Relaxed surfaces of LaNb3O9 (P63/m)

Miller indices refer to the conventional cell with roughly a = 12.0 Å, c = 3.8 Å. A slab's termination, or an adsorbate's site, needn't be the most stable one. Unless it was free, the lattice is the bulk crystal's, which may come from another functional.

A (10-10) slab (4 La, 12 Nb and 36 O atoms), relaxed in r2SCAN:
52
Lattice="3.8419 0 0 0 11.6599 0 0 0 36.111" pbc="T T F"
O 2.881 9.117 7.912
Nb 2.881 10.624 8.676
O 0.96 11.309 8.656
O 2.881 1.639 10.479
O 2.881 10.389 10.518
O 0.96 7.659 10.611
O 2.881 4.55 10.776
La 0.96 0.19 11.246
Nb 2.881 3.096 11.651
O 0.96 2.66 12.258
Nb 0.96 7.744 12.302
O 2.881 0.21 12.915
O 2.881 8.072 12.994
O 0.96 9.812 12.975
O 0.96 6.038 13.074
Nb 2.881 10.151 13.659
O 2.881 3.506 13.779
Nb 0.96 3.062 14.408
La 2.881 6.014 14.707
O 0.96 1.616 15.285
O 2.881 10.197 15.35
O 0.96 4.564 15.522
O 0.96 7.389 15.6
O 2.881 6.315 17.334
Nb 0.96 7.066 17.443
O 2.881 3.153 17.777
O 0.96 8.507 18.334
Nb 2.881 4.594 18.668
O 0.96 5.345 18.777
O 2.881 4.271 20.511
O 2.881 7.096 20.589
O 0.96 1.463 20.761
O 2.881 10.044 20.826
La 0.96 5.646 21.404
Nb 2.881 8.598 21.703
O 0.96 8.154 22.332
Nb 0.96 1.509 22.452
O 2.881 5.622 23.037
O 2.881 1.848 23.136
O 0.96 3.588 23.117
O 0.96 11.45 23.196
Nb 2.881 3.916 23.809
O 2.881 9 23.853
Nb 0.96 8.564 24.46
La 2.881 11.469 24.865
O 0.96 7.11 25.335
O 2.881 4 25.5
O 0.96 1.27 25.593
O 0.96 10.021 25.632
Nb 0.96 1.035 27.435
O 2.881 0.35 27.455
O 0.96 2.543 28.199

A (11-21) slab (8 La, 24 Nb and 72 O atoms), relaxed in r2SCAN with the first 40 atoms held:
104
Lattice="12.2765 0 0 -4.3348 11.4857 0 0 0 28.5029" pbc="T T F"
O 1.099 1.832 11.971
O 9.864 4.06 12.079
O 2.528 8.321 12.519
Nb 1.154 9.308 12.499
Nb 6.149 10.083 12.508
O 0.322 5.372 12.644
O 4.516 10.991 12.628
O 6.892 5.061 12.65
O -1.637 10.928 12.667
Nb 1.065 0.35 12.787
Nb 6.06 1.125 12.796
O 4.685 2.112 12.776
O 9.626 6.373 13.216
O 6.114 8.601 13.324
La 9.445 1.823 13.449
Nb -1.087 4.876 13.441
O -0.272 8.549 13.445
O 11.39 0.029 13.693
O 1.336 10.793 13.927
O -2.98 8.963 14.236
O -0.88 3.209 14.267
O 7.08 1.379 14.576
O 1.361 0.657 14.81
O 8.688 3.623 15.058
Nb 9.504 7.295 15.062
La -1.028 10.349 15.053
O 2.302 3.571 15.179
O -1.21 5.799 15.287
Nb 11.686 0.336 15.716
O 3.731 10.06 15.727
Nb 2.356 11.047 15.707
O 10.053 1.244 15.836
O 3.9 1.181 15.875
O 8.095 6.8 15.858
O 1.524 7.11 15.852
Nb 2.268 2.089 15.995
Nb 7.262 2.864 16.004
O 5.888 3.851 15.984
O -1.448 8.112 16.424
O 7.317 10.339 16.532
O 7.267 4.694 7.697
O 1.25 7.676 8.344
O 7.03 8.526 8.432
O 0.067 10.301 8.358
La 8.548 6.546 8.526
O -1.57 7.217 8.475
O 3.851 9.853 8.706
O 7.702 11.439 8.704
O 6.189 1.424 8.881
Nb -0.173 8.424 8.895
Nb 6.982 3.388 8.964
O 8.728 2.217 9.089
Nb 5.123 8.581 9.062
O -0.903 3.628 9.312
Nb 4.85 0.232 9.529
O 4.507 7.062 9.518
O -2.635 9.423 9.601
Nb 7.893 9.988 9.584
O 3.426 1.086 9.865
O 8.497 4.567 10.048
O 5.848 4.01 10.073
La 8.343 0.186 10.207
Nb 10.041 3.083 10.226
O 5.879 9.711 10.521
O 0.049 8.815 10.821
O 8.315 7.141 10.88
O 10.275 1.437 11.159
O 1.491 11.177 11.284
O 8.1 10.377 11.632
Nb 8.321 5.489 11.846
O 7.481 1.904 11.859
La -2.193 8.655 11.888
La 10.61 3.516 16.615
O 0.935 10.268 16.644
Nb 0.095 6.683 16.657
O 0.316 1.795 16.871
O 6.925 0.994 17.219
O -1.858 10.734 17.343
O 0.101 5.031 17.623
O 8.367 3.357 17.682
O 2.537 2.461 17.982
La 4.408 0.5 18.296
Nb -1.625 9.089 18.277
O 2.568 8.162 18.43
O -0.081 7.605 18.455
O 4.99 11.086 18.638
Nb 0.523 2.184 18.919
O 11.052 2.748 18.902
Nb 7.901 0.454 18.974
O 3.909 5.11 18.985
O -2.958 8.543 19.191
Nb 3.293 3.591 19.441
O -0.312 9.955 19.414
Nb 1.434 8.784 19.538
Nb 8.589 3.748 19.608
O 2.228 10.748 19.622
O 0.714 0.733 19.799
O 4.565 2.319 19.797
O 9.986 4.955 20.028
La -0.132 5.626 19.977
O 8.349 1.871 20.145
O 1.386 3.646 20.071
O 7.166 4.496 20.159
O 1.149 7.478 20.806

A (20-21) slab (8 La, 24 Nb and 72 O atoms), relaxed in r2SCAN with the first 36 atoms held:
104
Lattice="11.6599 0 0 5.8299 12.6888 0 0 0 27.7255" pbc="T T F"
O 9.969 3.124 11.647
Nb 7.034 5.859 11.98
O 8.32 12.141 12.027
Nb 13.387 12.182 11.996
La 5.83 2.556 12.079
O 3.34 1.818 12.641
La 5.83 11.403 12.589
Nb 9.933 1.777 12.672
Nb 4.626 8.1 12.688
O 13.35 10.835 13.021
O 7.878 1.209 13.104
O 11.652 1.187 13.121
O 4.401 4.369 13.113
O 7.252 4.379 13.106
O 14.802 7.451 13.182
O 13.112 4.177 13.26
O 6.272 6.967 13.55
Nb 2.899 3.479 13.791
Nb 2.931 0.118 13.935
O 5.388 9.318 14.175
O 8.517 8.834 14.544
O 10.208 12.108 14.466
O 5.837 2.409 14.605
O 9.612 2.388 14.621
O 7.259 11.916 14.612
O 16.068 11.906 14.62
O 9.969 5.45 14.705
Nb 7.034 8.185 15.037
O 2.49 1.778 15.085
Nb 7.557 1.82 15.053
La 5.83 4.882 15.137
La 11.66 1.041 15.646
O 3.34 4.145 15.698
Nb 9.933 4.103 15.729
Nb 16.286 10.426 15.746
O 7.521 0.473 16.078
O 12.337 11.322 7.649
O 8.573 5.348 7.892
O 5.633 4.797 8.025
O 9.897 0.737 8.492
O 15.449 10.45 8.48
O 4.574 7.41 8.605
Nb 13.487 10.229 8.57
O 7.203 2.5 8.817
Nb 7.199 4.333 8.81
O 12.812 8.679 8.809
Nb 8.89 7.039 8.923
La 5.774 0.462 8.972
O 8.407 8.996 9.069
Nb 4.67 5.829 9.529
La 5.771 9.099 9.587
O 9.353 12.11 9.626
Nb 15.77 12.106 9.574
O 3.107 5.202 9.749
O 7.353 6.385 9.824
O 10.268 6.753 9.838
O 5.832 11.571 9.981
O 1.445 1.61 10.12
O 4.405 1.996 10.057
O 13.645 11.57 10.058
O 6.231 4.416 10.576
Nb 8.804 10.388 10.567
Nb 2.914 1.003 10.735
O 5.272 6.937 11.189
O 10.232 9.826 11.285
O 5.931 0.234 11.392
O 7.243 9.716 11.448
O 9.568 0.084 11.532
O 4.416 9.596 11.527
O 8.583 6.548 12.084
O 14.737 9.738 15.642
O 7.921 3.512 16.194
O 7.243 6.69 16.199
O 11.559 3.362 16.333
O 4.417 6.57 16.277
O 13.088 6.459 16.441
O 6.388 9.349 16.537
Nb 2.916 2.594 16.991
O 17.089 11.869 17.15
Nb 2.855 5.897 17.158
O 4.385 1.987 17.605
O 1.425 1.601 17.669
O 5.828 4.715 17.745
O 9.675 4.715 17.667
O 13.052 9.532 17.887
O 15.967 9.9 17.902
O 8.552 11.083 17.976
O 2.307 4.175 18.1
La 5.889 7.186 18.138
Nb 7.55 4.18 18.152
Nb 6.99 10.457 18.197
O 14.913 7.289 18.656
La 11.716 3.135 18.753
Nb 14.429 9.246 18.803
O 10.287 1.097 18.909
O 10.508 7.606 18.917
Nb 16.121 11.953 18.915
O 7.085 8.875 19.121
O 7.593 2.86 19.234
O 7.871 5.835 19.246
Nb 9.833 6.056 19.155
O 6.027 11.489 19.701
O 14.747 10.937 19.834
O 10.983 4.964 20.076

A (30-31) slab (10 La, 30 Nb and 90 O atoms), relaxed in r2SCAN with the first 66 atoms held:
130
Lattice="11.6599 0 0 5.8299 15.3233 0 0 0 30.6373" pbc="T T F"
O 8.517 8.038 12.05
O 7.878 0.279 12.161
O 11.652 0.261 12.182
La 5.83 13.055 12.154
Nb 2.899 2.64 12.381
Nb 7.034 7.501 12.663
O 13.35 12.585 12.69
O 9.969 4.754 12.883
Nb 4.626 9.838 12.911
Nb 8.76 14.698 13.193
O 9.612 1.736 13.412
O 5.837 1.754 13.392
La 5.83 4.284 13.42
O 14.802 9.301 13.524
Nb 7.557 1.266 13.949
O 10.208 14.12 13.853
O 2.49 1.232 13.988
O 6.272 8.9 13.981
O 7.259 13.961 14.034
O 16.068 13.953 14.044
O 3.34 3.673 14.117
O 4.401 6.267 14.071
O 7.252 6.275 14.062
O 5.388 11.328 14.125
Nb 9.933 3.639 14.156
O 13.112 6.108 14.253
O 8.517 10.927 14.582
La 11.66 0.621 14.686
O 7.878 3.168 14.693
O 11.652 3.15 14.713
Nb 2.899 5.53 14.913
O 7.521 0.151 15.222
Nb 7.034 10.39 15.195
O 9.969 7.644 15.415
Nb 16.286 12.728 15.442
Nb 2.931 2.265 15.725
O 5.837 4.644 15.924
O 9.612 4.626 15.944
La 5.83 7.174 15.952
O 14.802 12.191 16.055
O 4.378 1.687 16.384
O 2.49 4.122 16.52
Nb 7.557 4.156 16.481
O 6.272 11.79 16.513
O 1.429 1.528 16.566
O 10.238 1.519 16.575
O 3.34 6.563 16.649
O 4.401 9.157 16.603
O 7.252 9.165 16.594
Nb 9.933 6.528 16.688
O 17.048 14.218 16.656
O 13.112 8.998 16.785
O 8.517 13.817 17.114
La 11.66 3.511 17.217
O 11.652 6.04 17.245
O 7.878 6.058 17.225
Nb 14.559 8.419 17.444
Nb 7.034 13.28 17.727
O 7.521 3.041 17.754
O 9.969 10.533 17.947
Nb 10.456 0.294 17.974
Nb 2.931 5.154 18.256
O 5.837 7.534 18.456
O 9.612 7.516 18.476
La 5.83 10.063 18.483
O 14.802 15.08 18.587
O 14.902 14.659 7.75
O 4.621 12.089 8.479
O 4.686 8.181 8.928
Nb 15.139 13.475 8.963
O 4.324 0.812 9.111
O 5.675 5.373 9.115
O 9.274 13.142 9.11
O 1.503 0.025 9.223
O 8.698 5.295 9.358
La 5.382 10.236 9.467
O 13.487 12.895 9.67
Nb 8.911 14.979 9.788
Nb 7.224 4.826 10.079
Nb 4.806 6.811 10.162
O 9.943 1.817 10.32
Nb 8.933 11.968 10.537
O 7.172 11.242 10.612
O 3.255 6.318 10.653
O 15.529 14.188 10.814
La 5.712 1.41 10.866
O 10.229 10.927 10.916
O 7.218 3.251 11.102
O 11.453 14.357 11.175
Nb 13.17 13.71 11.423
O 6.411 6.013 11.478
O 4.468 11.121 11.528
Nb 9.921 0.728 11.62
O 3.297 0.776 11.612
O 4.412 3.397 11.597
O 5.377 8.421 11.596
O 8.361 13.585 11.562
O 1.466 3.26 11.718
O 4.364 4.534 18.919
O 13.078 4.397 19.04
O 14.193 7.019 19.026
Nb 7.569 7.067 19.018
O 6.283 14.697 19.041
O 14.959 9.533 19.076
O 7.192 11.997 19.109
O 11.079 1.782 19.159
Nb 10.15 9.407 19.214
O 10.272 4.543 19.535
O 11.867 8.761 19.462
O 13.091 12.191 19.722
La 11.778 6.384 19.771
O 7.791 8.929 19.823
O 2.575 1.477 19.984
O 16.148 11.876 20.026
Nb 14.387 11.149 20.101
O 7.547 5.977 20.318
Nb 1.024 0.983 20.476
Nb 10.266 2.969 20.558
Nb 14.409 8.139 20.849
O 9.833 10.223 20.967
La 6.278 12.882 21.17
O 8.792 2.5 21.279
O 4.326 7.77 21.414
O 11.815 2.422 21.522
O 13.166 6.983 21.526
O 14.046 9.976 21.527
Nb 8.181 9.643 21.675
O 6.974 14.937 21.709
O 7.039 11.029 22.158
O 8.418 8.459 22.887

A (21-30) slab (10 La, 30 Nb and 90 O atoms), relaxed in r2SCAN:
130
Lattice="3.8419 0 0 0 30.8491 0 0 0 38.4497" pbc="T T F"
O 2.881 21.885 8.195
O 0.96 11.872 8.698
O 2.881 14.159 9.002
Nb 0.96 13.498 9.159
O 0.96 19.178 9.409
Nb 2.881 22.628 9.713
O 0.96 23.181 10.118
O 0.96 16.381 10.227
O 0.96 1.644 10.286
Nb 0.96 18.167 10.772
O 0.96 13.624 11.013
O 2.881 21.324 11.035
Nb 0.96 3.085 11.18
O 2.881 3.712 11.198
La 2.881 15.239 11.387
O 2.881 17.968 11.508
O 2.881 10.888 11.656
O 0.96 8.293 12.338
La 0.96 22.024 12.507
O 0.96 5.395 12.629
O 0.96 19.335 12.594
O 2.881 23.618 12.843
O 0.96 2.677 13.001
O 0.96 15.566 13.003
Nb 2.881 11.368 13.277
Nb 2.881 19.178 13.338
O 2.881 13.557 13.446
Nb 0.96 7.045 13.488
La 2.881 4.081 13.747
O 0.96 11.86 13.85
O 2.881 20.984 13.829
Nb 0.96 14.012 14.038
O 2.881 6.725 14.172
O 2.881 9.905 14.446
O 2.881 18.16 14.686
Nb 2.881 23.982 14.677
O 0.96 23.255 14.853
O 2.881 25.658 14.939
O 2.881 30.504 15.142
O 0.96 4.489 15.321
O 0.96 7.836 15.526
O 0.96 14.365 15.704
La 0.96 10.422 16.091
O 2.881 2.641 16.239
Nb 2.881 7.525 16.186
O 2.881 12.006 16.33
O 0.96 20.5 16.493
Nb 2.881 0.504 16.604
O 2.881 22.903 16.562
O 0.96 27.991 16.585
Nb 0.96 3.251 16.732
Nb 0.96 22.174 16.753
O 0.96 1.109 17.054
O 2.881 9.158 17.101
O 2.881 6.205 17.258
O 0.96 25.179 17.525
Nb 2.881 12.803 18.039
Nb 0.96 26.998 17.959
O 2.881 14.492 18.064
O 2.881 30.216 18.097
O 0.96 3.967 18.263
O 0.96 12.101 18.364
O 0.96 22.585 18.578
O 2.881 26.847 18.707
La 2.881 24.18 18.881
La 0.96 0.059 19.568
O 0.96 28.241 19.743
O 2.881 1.654 19.872
O 2.881 12.138 20.086
O 2.881 20.272 20.187
O 0.96 9.747 20.386
Nb 0.96 11.436 20.411
O 0.96 24.872 20.352
Nb 2.881 28.09 20.491
O 2.881 29.909 20.925
O 0.96 18.033 21.192
O 0.96 15.08 21.349
O 2.881 23.129 21.396
Nb 2.881 2.065 21.697
Nb 2.881 20.987 21.718
Nb 0.96 23.735 21.846
O 0.96 1.336 21.888
O 2.881 27.097 21.865
O 2.881 3.738 21.956
O 0.96 12.232 22.12
O 0.96 21.597 22.211
Nb 0.96 16.714 22.264
La 2.881 13.817 22.358
O 2.881 9.874 22.746
O 2.881 16.403 22.923
O 2.881 19.749 23.129
O 0.96 24.584 23.308
O 0.96 29.429 23.51
O 2.881 0.983 23.597
Nb 0.96 0.257 23.772
O 0.96 6.079 23.763
O 0.96 14.334 24.004
O 0.96 17.514 24.278
Nb 2.881 10.227 24.412
O 0.96 3.255 24.621
O 2.881 12.378 24.6
La 0.96 20.158 24.703
O 0.96 10.681 25.004
Nb 2.881 17.194 24.961
Nb 0.96 5.06 25.112
Nb 0.96 12.871 25.173
O 2.881 8.672 25.447
O 2.881 21.562 25.449
O 0.96 0.621 25.607
O 2.881 18.843 25.821
La 2.881 2.215 25.943
O 2.881 4.904 25.856
O 2.881 15.946 26.112
O 0.96 13.351 26.794
O 0.96 6.271 26.942
La 0.96 8.999 27.063
O 0.96 20.526 27.252
Nb 2.881 21.153 27.269
O 0.96 2.915 27.414
O 2.881 10.615 27.437
Nb 2.881 6.071 27.678
O 2.881 7.858 28.222
O 2.881 22.594 28.164
O 2.881 1.058 28.331
Nb 0.96 1.61 28.737
O 2.881 5.06 29.04
Nb 2.881 10.74 29.291
O 0.96 10.079 29.448
O 2.881 12.366 29.752
O 0.96 2.354 30.254

A (11-20) slab (4 La, 12 Nb and 36 O atoms), relaxed in r2SCAN with the first 30 atoms held:
52
Lattice="3.8419 0 0 0 20.1955 0 0 0 30.2258" pbc="T T F"
O 0.96 5.086 12.191
La 2.881 6.732 12.198
La 0.96 13.464 12.198
O 2.881 15.11 12.205
O 0.96 10.844 12.64
Nb 2.881 10.775 13.402
O 2.881 2.79 13.65
O 0.96 7.548 13.627
O 2.881 12.634 13.62
Nb 2.881 15.851 13.925
O 2.881 17.543 13.889
O 0.96 15.156 14.246
O 2.881 5.805 14.688
O 2.881 9.96 14.885
Nb 2.881 3.668 15.097
Nb 0.96 6.43 15.128
O 0.96 0.138 15.341
O 0.96 4.293 15.538
O 2.881 15.137 15.98
O 0.96 12.75 16.337
Nb 0.96 14.443 16.301
O 2.881 2.549 16.599
O 0.96 7.307 16.576
O 0.96 17.659 16.606
Nb 0.96 19.518 16.824
O 2.881 19.449 17.586
La 0.96 3.366 18.028
O 2.881 5.012 18.035
O 0.96 15.183 18.02
La 2.881 16.83 18.028
O 2.881 12.845 7.937
Nb 2.881 13.736 9.374
O 0.96 10.191 9.484
O 0.96 14.326 9.711
O 2.881 5.156 10.11
O 0.96 2.863 10.324
Nb 0.96 4.553 10.412
O 0.96 7.574 10.769
O 2.881 12.572 10.821
Nb 0.96 9.422 10.997
O 2.881 9.357 11.753
O 0.96 0.741 18.472
Nb 2.881 0.675 19.229
O 0.96 17.721 19.405
O 2.881 2.524 19.457
Nb 2.881 5.545 19.814
O 2.881 7.234 19.902
O 0.96 4.942 20.116
O 2.881 15.967 20.515
O 2.881 20.102 20.742
Nb 0.96 16.557 20.852
O 0.96 17.448 22.289

A (10-11) slab (6 La, 18 Nb and 54 O atoms), relaxed in r2SCAN with the first 32 atoms held:
78
Lattice="11.6599 0 0 5.8299 10.8039 0 0 0 26.4209" pbc="T T F"
O 10.208 5.682 11.32
O 4.401 0.008 11.424
O 7.252 0.02 11.419
O 4.408 5.445 11.411
O 7.259 5.457 11.406
O 7.282 10.587 11.51
Nb 8.729 9.767 11.822
Nb 4.626 3.707 12.072
O 11.667 8.51 12.3
O 15.442 8.485 12.309
O 3.143 2.945 12.362
O 6.272 2.377 12.578
O 8.32 7.769 12.582
Nb 13.387 7.818 12.563
La 5.83 6.903 12.911
O 13.35 6.236 13.165
O 9.969 0.595 13.256
La 11.66 10.732 13.51
O 5.388 4.454 13.843
O 9.17 9.865 13.839
Nb 15.763 9.817 13.858
O 8.517 3.886 14.059
O 5.823 9.124 14.121
O 13.708 9.15 14.112
Nb 7.034 3.124 14.349
Nb 8.76 7.868 14.599
O 10.208 7.048 14.911
O 4.401 1.374 15.015
O 7.252 1.386 15.01
O 4.408 6.811 15.002
O 7.259 6.823 14.997
O 1.452 1.149 15.1
O 5.494 3.945 7.669
O 7.191 8.963 7.696
O 10.121 9.213 7.887
O 3.372 1.9 7.978
O 12.289 7.496 8.322
Nb 8.629 8.296 8.346
Nb 4.954 2.359 8.415
O 3.915 6.987 8.805
O 6.189 0.924 9.008
O 8.272 6.431 9.005
Nb 13.652 6.499 8.98
O 13.329 4.822 9.087
La 5.918 5.591 9.322
O 15.68 9.915 9.523
La 11.647 9.372 9.766
O 5.315 3.097 10.249
O 8.393 2.54 10.285
Nb 15.804 8.387 10.262
O 9.158 8.517 10.282
O 13.746 7.716 10.571
O 5.902 7.793 10.55
Nb 6.971 1.711 10.721
Nb 8.755 6.494 10.99
Nb 2.905 0.336 15.431
Nb 4.688 5.12 15.7
O 15.404 9.919 15.849
O 11.588 9.842 15.871
O 3.266 4.291 16.136
O 8.331 9.118 16.138
O 6.345 3.734 16.172
Nb 13.346 9.248 16.159
La 5.843 8.263 16.655
O 13.469 7.72 16.898
La 5.742 1.24 17.099
O 9.991 2.009 17.334
Nb 9.668 0.332 17.441
O 3.388 0.4 17.416
O 5.471 5.907 17.413
O 13.575 10.648 17.616
Nb 6.706 4.471 18.006
Nb 8.861 9.339 18.074
O 16.861 10.139 18.099
O 8.288 4.931 18.443
O 7.369 8.422 18.534
O 10.299 8.672 18.725
O 6.166 2.886 18.752
